Relaxed surfaces of YCuO2 (P63/mmc)

Miller indices refer to the conventional cell with roughly a = 3.5 Å, c = 22.8 Å. A slab's termination, or an adsorbate's site, needn't be the most stable one. Unless it was free, the lattice is the bulk crystal's, which may come from another functional.

A (10-10) slab (16 Cu, 32 O and 16 Y atoms), relaxed in r2SCAN+U:
64
Lattice="3.5244 0 0 0 22.8358 0 0 0 28.5263" pbc="T T F"
O 1.762 3.894 7.756
Cu 1.762 5.709 7.752
O 1.762 7.523 7.756
Y 0 3.06 8.684
Y 0 8.358 8.684
O 1.762 1.83 9.636
O 1.762 9.587 9.636
Cu 1.762 0.014 9.774
Cu 1.762 11.404 9.774
O 1.762 13.215 9.842
O 1.762 21.038 9.842
O 0 3.876 10.736
O 0 7.542 10.736
Cu 0 5.709 10.755
Y 0 14.07 10.769
Y 0 20.183 10.769
Y 1.762 2.761 11.691
Y 1.762 8.657 11.691
O 1.762 15.308 11.702
O 1.762 18.945 11.702
Cu 1.762 17.127 11.76
O 0 1.809 12.767
O 0 9.609 12.767
Cu 0 11.431 12.808
O 0 13.26 12.8
O 0 20.993 12.8
Cu 0 22.823 12.808
O 1.762 3.892 13.696
Cu 1.762 5.709 13.664
O 1.762 7.526 13.696
Y 1.762 14.363 13.781
Y 1.762 19.891 13.781
Y 0 2.945 14.745
Y 0 8.473 14.745
O 0 15.31 14.83
O 0 18.944 14.83
Cu 0 17.127 14.862
Cu 1.762 0.013 15.718
O 1.762 1.842 15.726
O 1.762 9.575 15.726
Cu 1.762 11.405 15.718
O 1.762 13.227 15.759
O 1.762 21.027 15.759
O 0 3.891 16.824
Cu 0 5.709 16.766
O 0 7.527 16.824
Y 0 14.178 16.835
Y 0 20.075 16.835
Y 1.762 2.653 17.758
Y 1.762 8.765 17.758
O 1.762 15.294 17.79
Cu 1.762 17.127 17.772
O 1.762 18.96 17.79
O 0 1.797 18.684
O 0 9.62 18.684
Cu 0 11.432 18.752
Cu 0 22.822 18.752
O 0 13.248 18.89
O 0 21.005 18.89
Y 1.762 14.478 19.842
Y 1.762 19.776 19.842
O 0 15.312 20.77
Cu 0 17.127 20.774
O 0 18.941 20.77

A (0001) slab (8 Cu, 16 O and 8 Y atoms), relaxed in r2SCAN+U:
32
Lattice="3.5244 0 0 0 6.1044 0 0 0 38.1358" pbc="T T F"
Cu 1.762 2.783 8.589
O 0 3.783 9.299
O 1.762 1.022 9.578
Y 1.762 5.015 10.331
Y 0 1.912 10.727
O 0 5.87 11.486
O 1.762 3.087 11.594
Cu 0 5.811 13.321
Cu 1.762 3.119 13.407
O 0 5.951 15.15
O 1.762 2.968 15.222
Y 1.762 0.895 16.16
Y 0 3.957 16.27
O 0 1.885 17.221
O 1.762 5.003 17.267
Cu 0 1.917 19.045
Cu 1.762 4.969 19.09
O 0 1.951 20.869
O 1.762 4.937 20.915
Y 1.762 0.904 21.866
Y 0 3.947 21.975
O 0 6.021 22.913
O 1.762 2.899 22.986
Cu 0 0.067 24.728
Cu 1.762 2.759 24.815
O 0 0.035 26.542
O 1.762 2.818 26.65
Y 1.762 4.964 27.408
Y 0 1.963 27.805
O 0 4.074 28.558
O 1.762 0.731 28.837
Cu 0 5.835 29.547

A (10-19) slab (24 Cu, 48 O and 24 Y atoms), relaxed in r2SCAN+U with the first 34 atoms held:
96
Lattice="3.5244 0 0 1.7622 35.7222 0 0 0 26.8444" pbc="T T F"
Cu 1.762 11.731 11.39
Cu 3.524 2.605 11.552
Cu 3.524 29.201 11.715
O 3.524 8.217 11.938
O 1.762 22.806 11.98
Y 3.524 24.247 12.122
O 3.524 34.813 12.1
O 1.762 25.687 12.263
Y 3.524 5.994 12.447
Cu 3.524 19.292 12.528
Y 3.524 32.59 12.609
O 1.762 12.897 12.793
Y 3.524 14.338 12.934
O 3.524 3.771 12.956
O 1.762 15.779 13.076
O 3.524 30.367 13.118
Cu 3.524 9.384 13.341
Cu 1.762 0.258 13.503
Cu 1.762 26.854 13.666
O 1.762 5.87 13.889
O 3.524 20.459 13.931
Y 1.762 21.9 14.073
O 1.762 32.466 14.051
O 3.524 23.34 14.214
Y 1.762 3.647 14.398
Cu 1.762 16.945 14.479
Y 1.762 30.243 14.56
O 3.524 10.55 14.744
O 1.762 1.424 14.907
Y 1.762 11.991 14.885
O 3.524 13.431 15.027
O 1.762 28.02 15.069
Cu 1.762 7.037 15.292
Cu 1.762 33.633 15.455
O 1.749 27.669 8.173
O 2.066 12.317 8.414
Y 3.511 28.95 8.412
O 1.744 30.476 8.362
O 3.161 3.303 8.547
Cu 3.595 6.706 8.501
Y 3.773 11.054 8.85
Cu 3.477 33.295 8.754
Y 1.533 1.902 8.982
O 3.628 8.544 8.953
O 1.665 17.766 8.991
O 3.44 35.212 9.114
Y 3.426 19.075 9.231
O 1.663 20.568 9.172
Cu 3.501 23.138 9.396
Cu 2.554 4.756 9.57
Cu 2.654 13.696 9.588
Cu 1.736 31.715 9.609
O 3.515 24.981 9.928
Y 1.753 26.479 10.046
O 1.951 10.415 10.179
O 3.338 1.369 10.275
O 3.515 27.952 10.376
Y 1.823 8.309 10.454
Cu 1.721 21.751 10.493
Y 5.247 34.945 10.648
O 3.364 15.045 10.716
Y 1.654 16.601 10.834
O 1.873 5.958 10.873
O 1.753 32.73 11.126
O 3.424 18.034 11.193
Cu 3.731 24.645 15.397
O 3.516 3.57 15.835
O 1.671 18.179 15.822
O 3.674 30.368 16.123
Y 3.423 19.647 16.181
O 1.628 21.141 16.259
Y 3.482 1.315 16.4
Cu 3.487 14.486 16.517
O 1.753 8.288 16.626
O 3.817 25.888 16.647
O 5.113 34.924 16.69
Y 3.729 28.031 16.773
Y 3.516 9.775 16.99
O 1.754 11.265 17.07
Cu 4.48 22.555 17.338
Cu 4.396 31.661 17.291
Cu 3.501 4.583 17.353
Cu 1.743 13.123 17.616
Y 1.671 17.165 17.788
O 1.692 1.157 17.882
O 3.431 15.639 17.854
O 3.434 18.45 18.021
Y 2.094 25.296 17.976
O 1.978 27.51 18.02
Y 3.287 34.286 18.026
Cu 1.718 3.036 18.268
O 3.91 23.946 18.411
O 4.997 33.037 18.469
O 3.509 5.798 18.631
Y 1.75 7.297 18.607
O 3.513 8.596 18.837

A (10-11) slab (32 Cu, 64 O and 32 Y atoms), relaxed in r2SCAN+U:
128
Lattice="7.0488 0 0 1.7622 23.0389 0 0 0 27.4013" pbc="T T F"
O 1.768 3.652 7.719
O 5.291 3.653 7.72
Cu 1.796 5.449 7.95
Cu 5.271 5.45 7.952
O 3.51 13.149 8.137
O 1.797 7.253 8.179
O 5.278 7.254 8.18
O 7.035 12.774 8.317
Y 3.53 2.698 8.533
Y 7.054 2.697 8.528
Y 1.795 13.735 9.124
Y 5.225 13.735 9.125
O 3.52 20.781 9.104
O 7.044 20.781 9.105
Y 7.063 7.912 9.176
Y 3.537 8.04 9.155
Cu 7.03 11.183 9.245
O 1.769 1.369 9.325
O 5.29 1.37 9.325
Cu 3.525 22.587 9.25
Cu 7.048 22.587 9.251
Y 1.758 19.814 9.918
Y 5.282 19.815 9.918
O 7.035 14.865 10.248
O 1.74 9.117 10.286
O 5.337 9.122 10.285
O 3.51 14.876 10.323
Cu 7.039 16.658 10.537
Cu 3.515 16.671 10.573
O 3.529 3.282 10.663
O 7.054 3.261 10.661
O 3.52 18.487 10.698
O 7.044 18.475 10.695
Cu 1.791 10.86 10.778
Cu 5.245 10.859 10.791
Cu 3.534 5.11 10.859
Cu 7.058 5.072 10.907
O 3.538 6.942 11.067
O 7.062 6.891 11.12
O 1.789 12.656 11.11
O 5.23 12.657 11.112
Y 1.769 2.045 11.48
Y 5.29 2.045 11.48
O 1.755 20.377 12.034
O 5.284 20.378 12.035
Y 7.035 13.65 12.144
Y 1.779 7.865 12.218
Y 5.296 7.864 12.218
Y 3.51 13.689 12.194
Cu 1.76 22.194 12.251
Cu 5.289 22.195 12.253
O 3.53 0.971 12.426
O 7.054 0.969 12.425
Y 3.52 19.165 12.871
Y 7.044 19.159 12.867
O 7.062 8.715 13.349
O 1.723 14.481 13.35
O 3.538 8.723 13.363
O 5.298 14.481 13.35
O 1.767 2.926 13.603
O 5.292 2.926 13.603
Cu 1.738 16.285 13.591
Cu 5.292 16.285 13.591
Cu 3.527 10.516 13.689
Cu 7.046 10.501 13.712
Cu 1.786 4.732 13.81
Cu 5.281 4.732 13.81
O 1.758 18.091 13.798
O 5.281 18.091 13.798
O 7.035 12.294 14.038
O 1.801 6.536 14.051
O 5.276 6.536 14.051
O 3.511 12.303 14.053
Y 3.529 1.858 14.534
Y 7.054 1.853 14.531
O 3.52 20.048 14.976
O 7.044 20.046 14.975
Cu 7.046 21.861 15.148
Y 7.063 7.328 15.207
Y 1.745 13.152 15.184
Y 5.277 13.153 15.183
Cu 3.526 21.862 15.15
Y 3.538 7.367 15.257
O 1.769 0.64 15.367
O 5.289 0.639 15.366
Y 1.756 18.972 15.921
Y 5.283 18.972 15.921
O 1.735 8.361 16.291
O 5.343 8.36 16.289
O 3.512 14.126 16.281
O 7.035 14.076 16.334
Cu 3.516 15.945 16.494
Cu 7.039 15.907 16.543
Cu 1.733 10.157 16.624
Cu 5.328 10.158 16.61
O 3.529 2.542 16.706
O 7.053 2.53 16.703
O 7.044 17.735 16.739
O 3.519 17.756 16.741
Cu 7.058 4.346 16.828
Cu 3.534 4.359 16.865
O 7.063 6.141 17.078
O 1.784 11.9 17.115
O 5.237 11.895 17.116
O 3.538 6.152 17.153
Y 1.767 1.203 17.484
Y 5.291 1.202 17.483
O 1.755 19.648 18.076
O 5.283 19.647 18.076
Cu 5.287 21.469 18.15
Cu 3.543 9.834 18.157
Y 7.036 12.977 18.246
Y 3.511 13.105 18.225
Cu 1.761 21.469 18.151
O 3.529 0.236 18.296
O 7.053 0.236 18.297
Y 1.729 7.282 18.277
Y 5.349 7.282 18.276
Y 3.519 18.32 18.873
Y 7.043 18.319 18.868
O 3.538 8.243 19.084
O 1.728 13.764 19.222
O 5.295 13.763 19.221
O 7.063 7.868 19.264
Cu 5.302 15.567 19.449
Cu 1.728 15.568 19.451
O 1.756 17.365 19.682
O 5.282 17.364 19.681

A (21-30) slab (36 Cu, 72 O and 36 Y atoms), relaxed in r2SCAN+U:
144
Lattice="9.3247 0 0 0 22.8358 0 0 0 26.0672" pbc="T T F"
O 2.098 3.89 7.676
Cu 2.094 5.709 7.684
O 2.098 7.528 7.676
Y 3.946 2.872 8.205
Y 3.946 8.546 8.205
O 5.73 1.713 8.46
O 5.73 9.705 8.46
Cu 5.888 11.503 8.499
O 6.035 13.316 8.489
O 6.035 20.938 8.489
Cu 5.888 22.751 8.499
O 8.035 3.909 8.898
Cu 8.029 5.709 8.942
O 8.035 7.509 8.898
Y 7.914 14.236 9.061
Y 7.914 20.018 9.061
Y 0.684 3.147 9.193
Y 0.684 8.271 9.193
O 0.417 15.326 9.272
Cu 0.392 17.127 9.309
O 0.417 18.928 9.272
O 2.61 1.864 9.546
O 2.61 9.554 9.546
Cu 2.676 0.047 9.718
Cu 2.676 11.37 9.718
O 2.708 13.161 9.8
O 2.708 21.093 9.8
O 4.658 3.881 9.954
Cu 4.642 5.709 9.993
O 4.658 7.537 9.954
Y 4.652 14.016 10.046
Y 4.652 20.238 10.046
Y 6.718 2.744 10.166
Y 6.718 8.674 10.166
O 6.606 15.304 10.406
O 6.606 18.95 10.406
Cu 6.66 17.127 10.452
O 8.761 1.817 10.638
O 8.761 9.601 10.638
Cu 8.696 0.005 10.775
Cu 8.696 11.413 10.775
O 8.615 13.239 10.819
O 8.615 21.015 10.819
Y 1.362 14.353 11.027
Y 1.362 19.9 11.027
O 1.379 3.898 11.131
O 1.379 7.52 11.131
Cu 1.388 5.709 11.163
Y 3.338 2.777 11.541
Y 3.338 8.64 11.541
O 3.401 15.307 11.486
Cu 3.425 17.127 11.54
O 3.401 18.947 11.486
Cu 5.367 0.017 11.92
O 5.355 1.831 11.852
O 5.355 9.587 11.852
Cu 5.367 11.401 11.92
O 5.364 13.224 11.96
O 5.364 21.03 11.96
Cu 7.373 5.709 12.111
O 7.361 3.876 12.153
O 7.361 7.542 12.153
Y 7.309 14.366 12.398
Y 7.309 19.888 12.398
Y 0.01 2.844 12.612
Y 0.01 8.574 12.612
O 0.008 15.308 12.692
Cu 0.012 17.127 12.695
O 0.008 18.945 12.692
Cu 1.998 0 13.034
Cu 1.998 11.418 13.034
O 2 13.248 13.017
O 2 21.005 13.017
O 1.996 1.831 13.051
O 1.996 9.587 13.051
O 3.988 3.89 13.375
Cu 3.984 5.709 13.372
O 3.988 7.528 13.375
Y 3.986 14.262 13.456
Y 3.986 19.992 13.456
Y 6.012 2.948 13.669
Y 6.012 8.47 13.669
O 5.96 15.294 13.914
O 5.96 18.96 13.914
Cu 5.948 17.127 13.956
O 7.957 1.806 14.108
O 7.957 9.612 14.108
Cu 7.954 11.435 14.148
Cu 7.954 22.819 14.148
O 7.966 13.249 14.216
O 7.966 21.005 14.216
Cu 0.571 5.709 14.527
Y 0.658 14.195 14.527
Y 0.658 20.058 14.527
O 0.596 3.889 14.581
O 0.596 7.529 14.581
O 2.618 15.316 14.936
Cu 2.608 17.127 14.904
O 2.618 18.938 14.936
Y 2.634 2.936 15.04
Y 2.634 8.482 15.04
O 4.706 1.821 15.248
O 4.706 9.597 15.248
Cu 4.625 11.423 15.293
Cu 4.625 22.831 15.293
O 4.56 13.235 15.429
O 4.56 21.019 15.429
Cu 6.661 5.709 15.616
O 6.715 3.886 15.661
O 6.715 7.532 15.661
Y 6.603 14.162 15.901
Y 6.603 20.092 15.901
Y 8.669 2.598 16.022
Y 8.669 8.82 16.022
O 8.663 15.299 16.113
Cu 8.679 17.127 16.074
O 8.663 18.955 16.113
O 1.288 1.743 16.267
O 1.288 9.675 16.267
Cu 1.321 11.465 16.349
Cu 1.321 22.788 16.349
O 1.386 13.282 16.521
O 1.386 20.972 16.521
O 3.58 3.908 16.795
Cu 3.604 5.709 16.758
O 3.58 7.51 16.795
Y 3.312 14.565 16.874
Y 3.312 19.688 16.874
Y 5.407 2.818 17.006
Y 5.407 8.6 17.006
Cu 5.292 17.127 17.126
O 5.286 15.327 17.169
O 5.286 18.926 17.169
Cu 7.433 0.085 17.569
O 7.286 1.898 17.579
O 7.286 9.52 17.579
Cu 7.433 11.333 17.569
O 7.591 13.131 17.607
O 7.591 21.123 17.607
Y 0.05 14.29 17.862
Y 0.05 19.964 17.862
O 1.899 15.308 18.391
Cu 1.903 17.127 18.384
O 1.899 18.946 18.391

A (20-21) slab (28 Cu, 56 O and 28 Y atoms), relaxed in r2SCAN+U with the first 49 atoms held:
112
Lattice="3.5244 0 0 1.7622 45.7734 0 0 0 27.9788" pbc="T T F"
Cu 1.762 33.974 11.705
Y 3.524 19.665 11.769
O 1.762 35.795 11.827
Y 1.762 8.205 12.023
O 3.524 26.389 12.218
Cu 3.524 28.21 12.34
O 1.762 43.546 12.345
O 1.762 14.929 12.472
O 3.524 30.03 12.461
Cu 1.762 45.366 12.467
O 3.524 1.414 12.588
Cu 1.762 16.75 12.594
O 1.762 18.57 12.715
Y 3.524 36.755 12.911
O 3.524 9.165 13.106
Cu 3.524 10.985 13.228
Y 1.762 25.294 13.165
O 3.524 12.806 13.35
Y 3.524 42.45 13.291
Y 1.762 30.99 13.545
O 1.762 3.401 13.741
Cu 1.762 5.221 13.863
O 3.524 20.557 13.868
O 1.762 7.042 13.984
Cu 3.524 22.378 13.989
O 1.762 37.714 13.995
O 3.524 24.199 14.111
Cu 1.762 39.534 14.116
O 1.762 41.355 14.238
Y 1.762 13.766 14.434
O 3.524 31.95 14.629
Y 3.524 2.306 14.687
Y 1.762 19.462 14.814
Cu 3.524 33.77 14.751
O 3.524 35.591 14.872
Y 3.524 8.001 15.068
O 1.762 26.186 15.264
Cu 1.762 28.006 15.385
O 3.524 43.342 15.39
O 3.524 14.726 15.517
O 1.762 29.827 15.507
Cu 3.524 45.163 15.512
O 1.762 1.21 15.634
Cu 3.524 16.546 15.639
O 3.524 18.366 15.761
Y 1.762 36.551 15.956
O 1.762 8.961 16.152
Y 3.524 25.091 16.21
Cu 1.762 10.782 16.273
O 1.762 3.843 7.791
Cu 1.762 5.652 7.91
O 1.762 7.47 8.023
Y 3.524 2.901 8.627
O 3.524 36.245 8.871
Y 3.524 8.23 8.999
O 1.762 26.516 9.334
O 3.524 43.783 9.438
O 1.762 1.643 9.508
Cu 1.762 28.337 9.475
Cu 3.524 45.588 9.515
O 1.762 30.15 9.607
Y 1.762 36.837 9.833
O 1.762 9.371 10.078
Y 3.524 25.59 10.168
Cu 1.762 11.174 10.313
Y 1.762 42.811 10.281
O 1.762 12.989 10.445
Y 3.524 31.039 10.5
O 3.524 3.601 10.723
Cu 3.524 5.415 10.836
O 1.762 20.646 10.94
O 3.524 7.237 10.974
Cu 1.762 22.481 11.072
O 1.762 24.32 11.103
O 3.524 37.991 11.052
Cu 3.524 39.779 11.191
O 3.524 41.607 11.177
Y 3.524 13.8 11.4
Y 1.762 2.44 11.614
O 1.762 32.151 11.578
Y 1.762 42.266 16.345
O 1.762 12.586 16.398
Y 3.524 30.986 16.572
O 3.524 3.194 16.815
Cu 3.524 5.004 16.851
O 1.762 20.413 16.882
Cu 1.762 22.26 16.912
O 3.524 6.823 17.03
O 1.762 24.083 17.038
O 3.524 37.528 17.031
Cu 3.524 39.342 17.154
O 3.524 41.162 17.266
Y 3.524 13.8 17.51
O 1.762 31.772 17.552
Y 1.762 1.9 17.701
Cu 1.762 33.589 17.699
Y 3.524 19.196 17.808
O 1.762 35.397 17.941
Cu 3.524 10.476 18.023
Y 1.762 7.888 18.099
O 1.762 14.6 18.418
Cu 1.762 16.426 18.523
O 1.762 43.143 18.455
Cu 1.762 44.96 18.466
O 3.524 1.006 18.572
O 1.762 18.236 18.644
O 3.524 8.847 18.951
Y 3.524 36.527 18.986
Y 3.524 41.861 19.35
O 1.762 37.333 19.962
Cu 1.762 39.145 20.087
O 1.762 40.962 20.215

A (10-14) slab (16 Cu, 32 O and 16 Y atoms), relaxed in r2SCAN+U with the first 32 atoms held:
64
Lattice="3.5244 0 0 0 25.8946 0 0 0 26.8899" pbc="T T F"
O 0 1.847 11.165
O 1.762 4.143 11.239
Cu 1.762 12.705 11.202
O 1.762 17.09 11.239
Y 1.762 9.229 11.651
Y 0 15.702 11.65
Cu 1.762 5.752 12.099
O 1.762 14.314 12.062
Cu 1.762 18.699 12.099
O 1.762 23.084 12.136
Y 1.762 2.275 12.548
Y 0 21.696 12.548
O 1.762 7.361 12.96
O 0 9.657 13.033
O 1.762 20.309 12.96
Cu 1.762 24.693 12.996
O 1.762 0.408 13.857
O 0 2.704 13.93
Cu 0 11.266 13.894
O 0 15.651 13.93
Y 0 7.79 14.342
Y 1.762 14.263 14.342
Cu 0 4.313 14.791
O 0 12.875 14.754
Cu 0 17.26 14.791
O 0 21.645 14.828
Y 0 0.836 15.239
Y 1.762 20.257 15.24
O 0 5.922 15.651
O 1.762 8.218 15.725
O 0 18.869 15.651
Cu 0 23.254 15.688
O 1.98 12.162 8.221
O 3.417 18.362 8.74
Cu 2.592 13.864 8.804
O 1.956 5.518 9.044
Y 1.673 17.14 9.048
Y 0.127 11.083 9.091
O 3.325 15.547 9.339
Cu 2.684 7.211 9.489
Cu 3.463 20.012 9.546
O 3.519 24.451 9.581
Y 0.082 4.382 9.88
O 3.443 8.869 10.04
Y 1.758 23.243 9.954
O 3.518 21.708 10.254
Cu 3.522 0.195 10.393
O 1.826 11.051 10.552
O 3.46 24.909 16.338
Cu 1.764 9.87 16.497
O 1.769 14.251 16.636
O 1.844 1.196 16.85
Y 0.004 12.717 16.936
Y 1.68 5.683 17.01
O 1.767 11.508 17.309
Cu 1.823 15.948 17.344
Cu 2.602 2.854 17.401
O 1.961 20.412 17.551
O 3.33 4.547 17.846
Y 0.089 18.82 17.842
Y 1.635 24.877 17.799
Cu 2.695 22.096 18.086
O 1.869 17.597 18.15
O 3.306 23.798 18.669

A (1 0 -1 11) slab (24 Cu, 48 O and 24 Y atoms), relaxed in r2SCAN+U with the first 34 atoms held:
96
Lattice="3.5244 0 0 1.7622 40.6044 0 0 0 25.3917" pbc="T T F"
O 1.762 4.924 10.875
Cu 3.524 1.374 11.083
O 3.524 38.428 11.291
O 3.524 14.023 11.59
Y 3.524 36.166 11.584
O 3.524 23.964 11.734
Cu 1.762 10.473 11.798
Y 1.762 15.444 11.87
Cu 1.762 20.414 11.941
O 3.524 33.905 11.877
O 3.524 6.923 12.006
Y 1.762 25.385 12.013
O 3.524 16.864 12.149
Cu 1.762 30.355 12.084
Y 3.524 4.662 12.299
O 3.524 26.805 12.292
O 3.524 2.4 12.592
Cu 3.524 39.454 12.8
O 1.762 35.904 13.007
O 1.762 11.499 13.307
Y 1.762 33.643 13.3
Cu 3.524 7.95 13.515
O 1.762 21.44 13.45
Y 3.524 12.92 13.586
O 1.762 31.381 13.593
O 1.762 4.4 13.723
Cu 3.524 17.89 13.658
Y 3.524 22.861 13.73
Cu 3.524 27.831 13.801
O 1.762 14.34 13.866
Y 1.762 2.138 14.016
O 1.762 24.281 14.009
O 3.524 40.481 14.309
Cu 1.762 36.931 14.516
O 1.762 2.745 8.02
O 3.524 19.203 8.275
O 3.524 29.121 8.404
O 3.524 39.102 8.444
Y 1.762 0.68 8.455
Cu 3.524 5.533 8.557
Y 1.762 20.496 8.646
O 3.524 11.804 8.737
O 3.524 21.968 8.741
Y 1.762 30.407 8.785
O 3.524 31.868 8.924
O 3.524 7.435 9.1
Y 3.524 9.822 9.108
Cu 1.762 14.558 9.077
Cu 1.762 24.521 9.194
Cu 1.762 3.936 9.3
O 3.524 0.343 9.609
Cu 1.762 34.456 9.586
Y 1.762 38.551 9.714
O 1.762 16.331 9.768
O 1.762 26.287 9.91
Cu 3.524 13.011 10.05
Y 3.524 17.876 9.993
Y 3.524 27.806 10.135
O 1.762 36.304 10.09
Cu 3.524 23.036 10.163
O 1.762 9.442 10.279
Cu 3.524 32.924 10.343
O 1.762 19.263 10.499
Y 1.762 7.135 10.561
O 1.762 29.2 10.642
O 3.524 33.428 14.725
O 3.524 9.091 14.953
O 3.524 19.028 15.1
Y 3.524 31.212 15.204
Cu 1.762 5.395 15.254
O 3.524 28.826 15.295
Cu 1.762 15.27 15.44
O 3.524 2.099 15.47
Y 1.762 10.523 15.492
Y 1.762 20.469 15.616
Cu 1.762 25.271 15.568
O 3.524 12.01 15.683
O 3.524 21.953 15.831
O 1.762 38.091 15.916
Y 1.762 40.382 15.941
Cu 3.524 3.884 16.084
Cu 3.524 34.641 16.134
Cu 3.524 13.808 16.404
O 1.762 30.666 16.436
Cu 3.524 23.784 16.518
Y 1.762 28.466 16.451
O 1.762 6.455 16.671
Y 3.524 7.905 16.837
O 1.762 16.308 16.868
O 1.762 26.414 16.902
Y 3.524 17.83 16.956
Y 3.524 37.673 17.088
O 1.762 9.197 17.199
O 3.524 39.946 17.168
O 1.762 19.088 17.326
O 3.524 35.713 17.551

A (10-18) slab (20 Cu, 40 O and 20 Y atoms), relaxed in r2SCAN+U with the first 32 atoms held:
80
Lattice="3.5244 0 0 0 33.432 0 0 0 25.7241" pbc="T T F"
O 1.762 6.816 11.068
Cu 1.762 12.442 11.125
O 1.762 23.532 11.068
Y 0 24.979 11.125
Y 0 33.336 11.124
O 1.762 26.425 11.182
Cu 0 3.34 11.82
Cu 0 20.057 11.82
O 0 31.147 11.762
O 0 8.966 11.877
Y 0 6.777 12.515
O 1.762 13.688 12.457
Y 0 15.134 12.514
Cu 1.762 27.671 12.515
O 1.762 16.581 12.572
O 1.762 33.297 12.572
O 0 4.587 13.152
Cu 0 10.212 13.21
O 0 21.303 13.152
Y 1.762 22.75 13.21
Y 1.762 31.107 13.209
O 0 24.196 13.267
O 1.762 28.918 13.847
Cu 1.762 1.111 13.904
Cu 1.762 17.827 13.904
O 1.762 6.737 13.962
O 0 11.459 14.542
Y 1.762 4.547 14.6
Y 1.762 12.905 14.599
Cu 0 25.442 14.599
O 0 14.352 14.656
O 0 31.068 14.656
O 2.061 12.848 8.067
O 1.669 18.159 8.372
Y 3.429 19.56 8.546
Cu 0.091 7.248 8.555
Y 0.254 11.642 8.586
O 1.667 20.912 8.584
O 3.036 3.992 8.889
O 0.099 9.118 8.875
O 3.522 25.974 9.068
O 3.517 28.811 9.058
Cu 2.645 14.273 9.193
Y 1.759 27.243 9.166
Y 1.549 2.49 9.332
Cu 1.74 31.589 9.327
O 1.698 0.116 9.58
Cu 2.387 5.504 9.788
Cu 1.71 22.18 9.837
O 1.95 11.087 9.97
O 3.36 15.625 10.289
Y 1.656 17.239 10.278
Cu 3.513 30.08 10.272
Y 1.818 9.007 10.381
O 3.349 2.038 10.613
O 3.427 18.663 10.598
O 1.556 2.453 15.065
O 1.869 19.138 15.173
Cu 1.754 7.898 15.42
Y 0.117 20.628 15.428
O 1.922 22.127 15.473
Y 3.412 28.925 15.514
O 3.338 26.793 15.702
Cu 0.702 32.484 15.755
O 3.459 4.41 16.11
Cu 0.043 15.458 16.112
Y 3.263 1.831 16.372
Cu 3.498 6.29 16.438
O 1.762 9.34 16.545
Cu 2.63 23.582 16.49
Y 0 10.688 16.581
O 1.389 0.518 16.782
O 1.766 12.196 16.817
O 1.635 28.55 16.839
Y 1.533 26.346 17.065
Cu 1.784 14.114 17.244
Y 1.867 18.24 17.182
O 0.106 16.693 17.364
O 0.104 19.517 17.351
O 3.22 24.987 17.554

A (1 0 -1 10) slab (24 Cu, 48 O and 24 Y atoms), relaxed in r2SCAN+U with the first 38 atoms held:
96
Lattice="3.5244 0 0 0 38.1193 0 0 0 26.3965" pbc="T T F"
Y 1.762 16.205 11.218
O 0 4.836 11.307
Cu 1.762 11.236 11.37
O 0 17.636 11.433
Cu 0 30.296 11.37
Y 1.762 6.267 11.522
Cu 1.762 1.299 11.675
O 0 7.699 11.737
O 1.762 26.759 11.737
O 0 35.881 12.042
Y 1.762 24.512 12.131
Y 0 33.635 12.437
O 1.762 22.266 12.526
O 1.762 12.329 12.831
O 0 31.389 12.831
Cu 0 18.729 12.893
Y 0 13.761 13.046
O 1.762 2.392 13.135
Cu 0 8.792 13.198
Cu 1.762 27.852 13.198
O 1.762 15.192 13.261
Y 0 3.823 13.35
Cu 0 36.974 13.503
O 1.762 5.255 13.566
O 0 24.315 13.566
O 1.762 33.437 13.871
Y 0 22.068 13.96
Y 1.762 31.191 14.265
O 0 19.822 14.354
O 0 9.885 14.659
Cu 1.762 16.285 14.722
O 1.762 28.945 14.659
Y 1.762 11.317 14.875
Cu 1.762 6.348 15.027
Cu 0 25.408 15.027
O 0 38.067 14.964
O 0 12.748 15.09
Y 1.762 1.379 15.179
O 0 9.714 7.736
Y 1.762 11.102 8.073
O 1.762 31.528 8.231
O 0 12.425 8.275
O 0 2.474 8.56
Cu 0 34.308 8.644
Cu 1.762 5.224 8.743
Y 1.762 29.475 8.768
O 1.762 27.307 8.862
Y 0 0.529 9.015
O 0 36.24 9.106
O 1.762 17.355 9.281
O 1.762 6.979 9.388
Y 0 8.593 9.523
Y 0 18.632 9.496
Cu 1.762 32.764 9.46
O 1.762 20.157 9.613
Cu 0 13.556 9.659
Cu 0 3.739 9.83
O 0 29.208 9.938
O 1.762 9.962 10.008
O 1.762 0.188 10.212
Cu 0 22.716 10.177
Y 0 26.799 10.157
O 0 24.594 10.635
Y 1.762 36.01 10.56
O 0 14.764 11.037
Cu 1.762 21.238 11.007
O 1.762 33.824 10.985
O 0 2.77 15.384
O 1.762 21.929 15.409
Cu 1.762 34.527 15.386
O 0 31.188 15.713
Y 1.762 19.712 15.961
O 1.762 17.344 16.173
Y 0 28.904 16.287
Cu 0 32.976 16.296
O 1.762 7.53 16.419
O 0 26.617 16.382
Cu 0 13.797 16.606
O 1.762 35.813 16.694
Y 0 9.018 16.846
Cu 1.762 23.187 16.768
Cu 0 3.764 16.932
Y 0 37.107 16.931
O 1.762 10.479 17.031
O 0 19.235 17.225
O 1.762 0.482 17.303
Y 0 17.032 17.342
O 1.762 28.525 17.54
Cu 1.762 12.351 17.614
Y 1.762 26.256 17.566
Cu 1.762 2.334 17.948
O 0 15.007 17.884
O 1.762 24.319 18.138
O 0 4.867 18.302
Y 1.762 6.432 18.319
O 0 7.679 18.634
